Relaxed surfaces of SrAg2Ga (Pnma)

Miller indices refer to the conventional cell with roughly a = 8.1 Å, b = 7.5 Å, c = 6.1 Å. A slab's termination, or an adsorbate's site, needn't be the most stable one. Unless it was free, the lattice is the bulk crystal's, which may come from another functional.

A (101) slab (24 Ag, 12 Ga and 12 Sr atoms), relaxed in r2SCAN:
48
Lattice="7.3243 0 0 0 10.1455 0 0 0 28.9328" pbc="T T F"
Sr 5.493 7.92 7.747
Sr 1.831 3.215 7.994
Ga 1.831 6.461 8.422
Ag 4.121 0.862 8.495
Ag 6.866 0.862 8.495
Ag 4.082 5.333 9.262
Ag 6.904 5.333 9.262
Ga 1.831 0.193 9.396
Ga 5.493 3.066 9.366
Ag 0.404 8.206 9.988
Ag 3.258 8.206 9.988
Ag 0.432 2.604 10.86
Ag 3.231 2.604 10.86
Ga 5.493 7.159 10.924
Sr 5.493 0.254 11.263
Sr 1.831 5.684 11.586
Sr 5.493 4.289 12.501
Sr 1.831 9.81 12.763
Ga 1.831 2.849 13.175
Ag 4.09 7.496 13.209
Ag 6.896 7.496 13.209
Ag 4.078 1.775 14.106
Ag 6.908 1.775 14.106
Ga 5.493 9.651 14.416
Ga 1.831 6.992 14.517
Ag 0.416 4.722 14.827
Ag 3.246 4.722 14.827
Ag 0.428 9.147 15.724
Ag 3.234 9.147 15.724
Ga 5.493 3.648 15.758
Sr 5.493 6.832 16.169
Sr 1.831 2.208 16.432
Sr 5.493 0.813 17.347
Sr 1.831 6.243 17.67
Ga 1.831 9.483 18.009
Ag 4.094 3.893 18.073
Ag 6.893 3.893 18.073
Ag 4.066 8.436 18.945
Ag 6.92 8.436 18.945
Ga 5.493 6.304 19.537
Ga 1.831 3.431 19.567
Ag 0.42 1.164 19.671
Ag 3.242 1.164 19.671
Ag 0.459 5.635 20.437
Ag 3.203 5.635 20.437
Ga 5.493 0.035 20.511
Sr 5.493 3.282 20.939
Sr 1.831 8.723 21.186

A (110) slab (16 Ag, 8 Ga and 8 Sr atoms), relaxed in r2SCAN:
32
Lattice="6.0841 0 0 0 10.9344 0 0 0 25.0152" pbc="T T F"
Ga 5.1 0.212 7.946
Ag 3.254 2.013 7.899
Sr 5.346 4.751 8.022
Sr 2.038 9.791 8.064
Ag 5.047 8.46 8.3
Ag 2.847 6.659 8.707
Ga 2.216 4.147 9.116
Ag 0.728 1.789 9.166
Ag 5.804 10.19 10.441
Ga 3.857 8.334 10.613
Sr 3.846 1.876 10.96
Ag 3.776 5.189 11.008
Ag 0.574 3.762 11.18
Sr 0.833 7.027 11.193
Ga 0.79 1.144 11.909
Ag 2.221 9.846 11.934
Ga 5.294 4.884 13.106
Ag 3.863 7.117 13.081
Ag 5.51 2.266 13.835
Sr 5.251 9.935 13.822
Ag 2.308 0.839 14.007
Sr 2.238 4.152 14.055
Ga 2.228 8.629 14.402
Ag 0.281 6.772 14.574
Ag 5.356 4.239 15.849
Ga 3.868 1.882 15.899
Ag 3.237 10.303 16.308
Ag 1.037 8.503 16.715
Sr 0.738 1.278 16.993
Sr 4.046 7.171 16.951
Ag 2.83 4.015 17.117
Ga 0.984 5.817 17.07

A (201) slab (32 Ag, 16 Ga and 16 Sr atoms), relaxed in r2SCAN with the first 22 atoms held:
64
Lattice="7.3243 0 0 0 14.628 0 0 0 28.4761" pbc="T T F"
Ga 5.493 7.181 12.22
Ga 1.831 10.792 12.151
Sr 1.831 5.628 12.279
Sr 5.493 3.939 12.821
Ga 1.831 2.386 12.88
Ga 5.493 13.403 12.948
Ag 4.08 1.017 13.374
Ag 6.907 1.017 13.374
Sr 5.493 10.142 13.562
Ag 0.418 12.421 14.023
Ag 3.245 12.421 14.023
Ag 4.08 6.713 14.454
Ag 6.907 6.713 14.454
Sr 1.831 8.993 14.914
Ag 0.418 3.489 15.102
Ag 3.245 3.489 15.102
Ga 1.831 5.731 15.528
Ga 5.493 2.12 15.596
Sr 1.831 0.567 15.656
Sr 5.493 13.506 16.197
Ga 5.493 8.342 16.325
Ga 1.831 11.953 16.256
Ag 4.111 2.169 7.897
Ag 6.875 2.169 7.897
Sr 1.831 4.497 8.157
Ga 1.831 1.163 8.492
Ag 0.334 13.622 8.559
Ag 3.328 13.622 8.559
Sr 1.831 10.742 8.847
Ga 5.493 12.055 8.805
Sr 5.493 8.747 9.289
Ga 5.493 3.851 9.46
Ga 1.831 7.493 9.501
Ag 4.058 6.005 10.083
Ag 6.929 6.005 10.083
Sr 5.493 0.547 10.245
Ag 0.427 2.886 10.679
Ag 3.235 2.886 10.679
Ag 4.076 11.751 11.059
Ag 6.91 11.751 11.059
Sr 1.831 14.062 11.488
Ag 0.402 8.564 11.661
Ag 3.26 8.564 11.661
Ag 4.065 10.57 16.815
Ag 6.922 10.57 16.815
Sr 5.493 5.072 16.988
Ag 0.414 7.383 17.417
Ag 3.248 7.383 17.417
Ag 4.09 1.62 17.798
Ag 6.897 1.62 17.798
Sr 1.831 3.959 18.231
Ag 0.395 13.129 18.393
Ag 3.267 13.129 18.393
Ga 1.831 0.655 19.016
Ga 5.493 11.641 18.975
Sr 1.831 10.387 19.187
Sr 5.493 8.392 19.629
Ga 1.831 7.079 19.671
Ag 3.996 5.512 19.917
Ag 6.991 5.512 19.917
Ga 5.493 3.344 19.984
Sr 5.493 0.009 20.32
Ag 0.449 2.337 20.579
Ag 3.213 2.337 20.579

A (100) slab (16 Ag, 8 Ga and 8 Sr atoms), relaxed in r2SCAN:
32
Lattice="6.0841 0 0 0 7.3243 0 0 0 31.1506" pbc="T T F"
Sr 2.252 1.831 7.802
Ga 0.93 5.493 8.491
Ag 5.609 0.396 8.952
Ag 5.609 3.267 8.952
Ag 2.466 4.078 10.122
Ag 2.466 6.909 10.122
Ga 3.915 1.831 10.448
Sr 5.211 5.493 11.23
Sr 0.87 1.831 11.762
Ga 2.178 5.493 12.553
Ag 3.64 0.421 12.912
Ag 3.64 3.241 12.912
Ag 0.541 4.085 14.169
Ag 0.541 6.901 14.169
Ga 5.235 1.831 14.535
Sr 3.882 5.493 15.316
Sr 2.202 1.831 15.834
Ga 0.849 5.493 16.616
Ag 5.543 0.423 16.982
Ag 5.543 3.239 16.982
Ag 2.444 4.083 18.239
Ag 2.444 6.903 18.239
Ga 3.906 1.831 18.598
Sr 5.215 5.493 19.389
Sr 0.873 1.831 19.92
Ga 2.169 5.493 20.702
Ag 3.618 0.416 21.028
Ag 3.618 3.246 21.028
Ag 0.475 4.058 22.199
Ag 0.475 6.929 22.199
Ga 5.154 1.831 22.66
Sr 3.832 5.493 23.348

A (211) slab (32 Ag, 16 Ga and 16 Sr atoms), relaxed in r2SCAN with the first 28 atoms held:
64
Lattice="9.5216 0 0 -1.7465 12.3906 0 0 0 27.6246" pbc="T T F"
Ag 6.675 2.987 11.669
Ag 4.559 7.233 11.705
Sr -0.01 4.656 11.758
Ga 6.722 0.311 11.875
Ag 4.089 0.803 11.908
Sr -0.883 11.171 12.126
Sr 3.024 10.075 12.432
Ag -0.201 8.052 12.65
Ga 6.687 8.545 12.683
Sr 3.897 4.199 12.8
Ag 8.85 1.622 12.853
Ag 6.734 5.868 12.889
Ga 1.961 1.586 13.345
Ag 1.973 6.688 13.833
Ag 5.802 11.023 13.791
Ga 7.561 3.733 14.279
Ag 1.041 11.842 14.736
Sr 5.624 1.121 14.825
Ag 0.672 3.697 14.772
Ga 1.088 9.166 14.941
Ag 7.976 9.658 14.975
Sr 4.751 7.635 15.193
Sr -0.863 6.54 15.498
Ag 5.433 4.517 15.716
Ga 2.8 5.009 15.75
Sr 0.01 0.664 15.866
Ag 3.216 10.477 15.92
Ag 2.846 2.333 15.955
Ag 1.845 1.147 8.149
Ga 5.943 10.598 8.341
Sr 3.419 8.539 8.567
Ga 1.306 3.749 8.741
Ag -1.041 10.979 8.766
Sr 4.545 2.424 8.967
Ag 8.141 4.598 8.954
Ag 0.849 6.329 9.042
Sr 8.479 1.347 9.249
Sr 7.446 7.82 9.415
Ga 1.399 11.683 9.524
Ag 3.956 11.813 9.527
Ag 3.335 5.292 9.777
Ag 0.756 9.179 10.056
Ga 5.918 5.067 10.266
Ag 1.81 2.113 10.832
Ag 5.806 10.227 10.928
Ga 1.994 7.219 11.272
Ga 5.781 10.491 16.352
Ag 1.969 7.483 16.697
Ag 7.712 3.206 16.793
Ga 3.603 0.253 17.358
Ag 7.019 8.532 17.568
Ag 6.186 0.028 17.848
Ag 3.819 5.898 18.098
Ga 6.376 6.027 18.101
Sr 0.329 9.89 18.209
Sr 1.043 3.973 18.376
Ag 6.926 11.381 18.582
Ag 1.38 0.722 18.671
Sr 4.977 2.895 18.657
Ga 8.216 1.571 18.884
Ag -0.706 6.731 18.858
Sr 4.356 9.171 19.057
Ga 1.832 7.112 19.284
Ag 7.676 4.173 19.476
